Relaxed structures: Cs2NbBr4I2

In Cs2NbBr4I2, every Nb atom was replaced by V, Ta or W. Each began in the structure of Cs2NbBr4I2, and the atoms and the lattice relaxed within its symmetry.

Cs2VBr4I2 (I4/mmm), spin-polarized, relaxed in PBEsol (Quantum ESPRESSO):
{"group": "I4/mmm", "cell": {"a": 7.754, "c": 10.41}, "sites": [["Br", "8h", 0.2249, 0.2249, 0], ["Cs", "4d", 0, 0.5, 0.25], ["I", "4e", 0, 0, 0.2601], ["V", "2a", 0, 0, 0]]}

Cs2TaBr4I2 (I4/mmm), relaxed in PBEsol (Quantum ESPRESSO):
{"group": "I4/mmm", "cell": {"a": 7.756, "c": 10.788}, "sites": [["Br", "8h", 0.2326, 0.2326, 0], ["Cs", "4d", 0, 0.5, 0.25], ["I", "4e", 0, 0, 0.2572], ["Ta", "2a", 0, 0, 0]]}

Cs2WBr4I2 (I4/mmm), relaxed in PBEsol (Quantum ESPRESSO):
{"group": "I4/mmm", "cell": {"a": 7.729, "c": 10.553}, "sites": [["Br", "8h", 0.2307, 0.2307, 0], ["Cs", "4d", 0, 0.5, 0.25], ["I", "4e", 0, 0, 0.2581], ["W", "2a", 0, 0, 0]]}
